Relaxed structures: Fm-3m LaBi(100) on I4/mmm CsAuCl3(001)

5 cells of LaBi(100) on 2 of CsAuCl3(001), with [031] along [110]; the film is strained by −1.2% and −1.2% in the plane and +0.4% along its normal. The learned potential PET-MAD placed the film on the substrate, for up to three pairs of terminations. DFT then relaxed up to 6 Å on each side of the interface, with the rest of the substrate held and the rest of the film rigid, and the same atoms of each slab alone.

The interface (20 Au, 20 Bi, 60 Cl, 20 Cs and 20 La atoms), relaxed in r2SCAN+rVV10:
140
Lattice="7.3266 7.3266 0 -7.3266 7.3266 0 0 0 53.76" pbc="T T F"
Cl -7.324 7.326 7.125
Cl 0.003 7.326 7.125
Cs -3.653 7.321 7.341
Cs 3.674 7.321 7.341
Au -7.319 7.326 9.442
Au 0.007 7.326 9.442
Cl -1.996 2.002 9.586
Au -3.659 3.661 9.571
Cl -2 5.323 9.59
Cl 2 5.318 9.581
Cl -5.319 9.327 9.587
Cl -1.996 9.329 9.586
Cl 2.008 9.327 9.587
Au -3.659 10.988 9.571
Cl 2 12.645 9.581
Cl -2 12.65 9.59
Cl -7.321 7.321 11.765
Cl 0.006 7.321 11.765
Cs 0.003 3.657 12.232
Cs 0.003 10.983 12.232
Cs -3.661 7.323 12.293
Cs 3.666 7.323 12.293
Cl -3.663 3.663 12.637
Cl 3.663 3.663 12.637
Au 0 0 14.95
Cl -1.663 1.664 14.95
Cl 1.663 1.663 14.95
Au -3.663 3.663 14.95
Au 3.663 3.663 14.95
Cl -5.663 5.663 14.95
Cl -1.664 5.663 14.95
Cl 1.663 5.663 14.95
Cl 5.663 5.663 14.95
Au 0 7.327 14.95
Cl -1.664 8.99 14.95
Cl 1.663 8.99 14.95
Cl -3.663 3.663 17.262
Cl 3.663 3.663 17.262
Cs 0 3.663 17.644
Cs -3.663 7.327 17.644
Cs 3.663 7.327 17.644
Cs 0 10.99 17.644
Cl 0 0 18.027
Cl 0 7.327 18.027
Au 0 0 20.339
Cl -2 2 20.339
Cl 2 2 20.339
Au -3.663 3.663 20.339
Au 3.663 3.663 20.339
Cl -5.327 5.327 20.339
Cl -2 5.327 20.339
Cl 2 5.327 20.339
Cl 5.327 5.327 20.339
Au 0 7.327 20.339
Cl -2 9.326 20.339
Cl 2 9.326 20.339
Cl 0 0 22.651
Cl 0 7.327 22.651
Cs 0 3.663 23.034
Cs -3.663 7.327 23.034
Cs 3.663 7.327 23.034
Cs 0 10.99 23.034
Cl -3.663 3.663 23.416
Cl 3.663 3.663 23.416
Au 0 0 25.729
Cl -1.663 1.664 25.729
Cl 1.663 1.663 25.729
Au -3.663 3.663 25.729
Au 3.663 3.663 25.729
Cl -5.663 5.663 25.729
Cl -1.664 5.663 25.729
Cl 1.663 5.663 25.729
Cl 5.663 5.663 25.729
Au 0 7.327 25.729
Cl -1.664 8.99 25.729
Cl 1.663 8.99 25.729
Cl -3.663 3.663 28.041
Cl 3.663 3.663 28.041
Cs -3.667 7.319 28.339
Cs 3.653 7.323 28.322
Cs -0.009 3.653 28.407
Cs -0.008 10.973 28.464
Cl 7.226 7.327 28.948
Cl 0.062 7.29 28.959
Cl 2.157 5.155 30.907
Cl 5.157 9.465 30.926
Cl -2.171 5.392 30.991
Cl -5.203 9.232 30.964
Au -3.487 10.829 31.111
Au 3.458 11.104 31.114
Cl -1.834 9.144 31.224
Cl 1.781 9.463 31.236
Cl -1.8 12.457 31.248
Cl 1.79 12.775 31.199
Au -0.156 0.254 31.258
Au 0.126 7.012 31.268
Cs 3.655 7.302 32.928
Cs -3.725 7.313 33.269
Cl -0.246 0.655 33.602
Cl 0.246 6.57 33.604
La -0.695 1.36 36.434
La 0.683 5.813 36.424
Bi 2.231 2.856 36.517
Bi -2.243 4.314 36.512
Bi 3.657 7.248 36.647
Bi -0.782 8.745 36.634
Bi 0.769 13.08 36.629
La 2.176 10.18 36.745
La -2.188 11.643 36.743
La -3.668 7.246 36.93
Bi -0.734 1.382 39.901
La 2.169 2.868 39.898
La -2.179 4.298 39.898
Bi 0.723 5.782 39.899
La 3.657 7.246 39.931
La -0.723 8.708 39.949
La 0.713 13.11 39.947
Bi 2.201 10.179 39.989
Bi -2.212 11.64 39.989
Bi -3.669 7.246 40.07
La -0.737 1.384 43.296
Bi 2.19 2.85 43.25
Bi -2.206 4.315 43.25
La 0.729 5.78 43.296
La -3.667 7.245 43.296
Bi 3.655 7.246 43.25
Bi -0.741 8.711 43.25
La 2.194 10.176 43.296
La -2.202 11.641 43.296
Bi 0.725 13.107 43.25
La 2.192 2.857 46.467
La -2.203 4.323 46.467
La 3.658 7.253 46.467
La -0.738 8.719 46.467
La 0.727 13.115 46.467
Bi -0.739 1.39 46.598
Bi 0.726 5.786 46.598
Bi -3.67 7.252 46.598
Bi 2.192 10.182 46.598
Bi -2.204 11.648 46.598

The strained slab of Fm-3m LaBi(100) alone (20 Bi and 20 La atoms), relaxed in r2SCAN+rVV10:
40
Lattice="7.3266 7.3266 0 -7.3266 7.3266 0 0 0 23.04" pbc="T T F"
Bi 2.191 2.838 6.49
Bi -2.205 4.303 6.489
Bi 3.656 7.234 6.49
Bi -0.739 8.699 6.489
Bi 0.726 13.095 6.49
La -0.739 1.372 6.649
La 0.726 5.768 6.649
La -3.67 7.233 6.649
La 2.191 10.164 6.649
La -2.205 11.629 6.649
Bi -0.739 1.37 9.895
La 2.191 2.836 9.859
La -2.205 4.301 9.859
Bi 0.726 5.766 9.895
Bi -3.67 7.232 9.895
La 3.656 7.232 9.86
La -0.74 8.698 9.859
Bi 2.192 10.162 9.895
Bi -2.205 11.628 9.895
La 0.725 13.093 9.86
La -0.737 1.367 13.213
Bi 2.19 2.833 13.168
Bi -2.206 4.298 13.168
La 0.729 5.763 13.213
La -3.667 7.228 13.213
Bi 3.655 7.228 13.168
Bi -0.741 8.694 13.168
La 2.194 10.159 13.213
La -2.202 11.624 13.213
Bi 0.724 13.09 13.168
La 2.192 2.84 16.384
La -2.204 4.305 16.384
La 3.658 7.236 16.384
La -0.738 8.701 16.384
La 0.727 13.097 16.384
Bi -0.739 1.373 16.515
Bi 0.726 5.769 16.515
Bi -3.67 7.234 16.515
Bi 2.191 10.165 16.515
Bi -2.205 11.63 16.515
